Relaxed crystal structures

Cs2SiH6 (Fm-3m), relaxed in r2SCAN:
{"group": "Fm-3m", "cell": {"a": 8.524}, "sites": [["Cs", "8c", 0.25, 0.25, 0.25], ["Si", "4a", 0, 0, 0], ["H", "24e", 0.1885, 0, 0]]}

K2GeH6 (Fm-3m), relaxed in r2SCAN:
{"group": "Fm-3m", "cell": {"a": 7.856}, "sites": [["K", "8c", 0.25, 0.25, 0.25], ["Ge", "4a", 0, 0, 0], ["H", "24e", 0.2144, 0, 0]]}

Rb2SnH6 (Fm-3m), relaxed in r2SCAN:
{"group": "Fm-3m", "cell": {"a": 8.548}, "sites": [["Rb", "8c", 0.25, 0.25, 0.25], ["Sn", "4a", 0, 0, 0], ["H", "24e", 0.2188, 0, 0]]}

Ba2ZnH6 (Fm-3m), relaxed in r2SCAN:
{"group": "Fm-3m", "cell": {"a": 7.927}, "sites": [["Ba", "8c", 0.25, 0.25, 0.25], ["Zn", "4a", 0, 0, 0], ["H", "24e", 0.2291, 0, 0]]}

Ba2CdH6 (Fm-3m), relaxed in r2SCAN:
{"group": "Fm-3m", "cell": {"a": 8.174}, "sites": [["Ba", "8c", 0.25, 0.25, 0.25], ["Cd", "4a", 0, 0, 0], ["H", "24e", 0.2436, 0, 0]]}

Ba2HgH6 (Fm-3m), relaxed in r2SCAN:
{"group": "Fm-3m", "cell": {"a": 8.19}, "sites": [["Ba", "8c", 0.25, 0.25, 0.25], ["Hg", "4a", 0, 0, 0], ["H", "24e", 0.2451, 0, 0]]}

Sr2ZnH6 (Fm-3m), relaxed in r2SCAN:
{"group": "Fm-3m", "cell": {"a": 7.507}, "sites": [["Sr", "8c", 0.25, 0.25, 0.25], ["Zn", "4a", 0, 0, 0], ["H", "24e", 0.2401, 0, 0]]}

RuCd2H6 (Fm-3m), relaxed in r2SCANh:
{"group": "Fm-3m", "cell": {"a": 6.863}, "sites": [["Cd", "8c", 0.25, 0.25, 0.25], ["Ru", "4a", 0, 0, 0], ["H", "24e", 0.2434, 0, 0]]}

RuPb2H6 (Fm-3m), relaxed in r2SCANh:
{"group": "Fm-3m", "cell": {"a": 7.492}, "sites": [["Pb", "8c", 0.25, 0.25, 0.25], ["Ru", "4a", 0, 0, 0], ["H", "24e", 0.2287, 0, 0]]}

Sr2MgH6 (Fm-3m), relaxed in r2SCANh:
{"group": "Fm-3m", "cell": {"a": 7.671}, "sites": [["Sr", "8c", 0.25, 0.25, 0.25], ["Mg", "4a", 0, 0, 0], ["H", "24e", 0.2463, 0, 0]]}

Sr2BeH6 (Fm-3m), relaxed in r2SCANh:
{"group": "Fm-3m", "cell": {"a": 7.261}, "sites": [["Sr", "8c", 0.25, 0.25, 0.25], ["Be", "4a", 0, 0, 0], ["H", "24e", 0.2246, 0, 0]]}

Fr2GeH6 (Fm-3m), relaxed in r2SCANh:
{"group": "Fm-3m", "cell": {"a": 8.785}, "sites": [["Fr", "8c", 0.25, 0.25, 0.25], ["Ge", "4a", 0, 0, 0], ["H", "24e", 0.1916, 0, 0]]}

Fr2GeH6 (Fm-3m), relaxed in r2SCAN:
{"group": "Fm-3m", "cell": {"a": 8.799}, "sites": [["Fr", "8c", 0.25, 0.25, 0.25], ["Ge", "4a", 0, 0, 0], ["H", "24e", 0.1917, 0, 0]]}

Fr2GeH6 (R3m), relaxed in r2SCAN:
{"group": "R3m", "cell": {"a": 5.292, "c": 24.836}, "sites": [["Fr", "3a", 0, 0, 0.2375], ["Fr", "3a", 0, 0, 0.7736], ["Ge", "3a", 0, 0, -0.0039], ["H", "9b", 0.1461, -0.1461, 0.0306], ["H", "3a", 0, 0, 0.5078], ["H", "3a", 0, 0, 0.5979], ["H", "3a", 0, 0, 0.6283]]}

Fr2GeH6 (P63mc), relaxed in r2SCAN:
{"group": "P6_3mc", "cell": {"a": 5.163, "c": 17.768}, "sites": [["Fr", "2b", "1/3", "2/3", 0.094], ["Fr", "2b", "1/3", "2/3", 0.3983], ["Ge", "2b", "2/3", "1/3", 0.2415], ["H", "6c", 0.8156, 0.1844, 0.2901], ["H", "2a", 0, 0, -0.0011], ["H", "2a", 0, 0, 0.127], ["H", "2a", 0, 0, 0.1693]]}
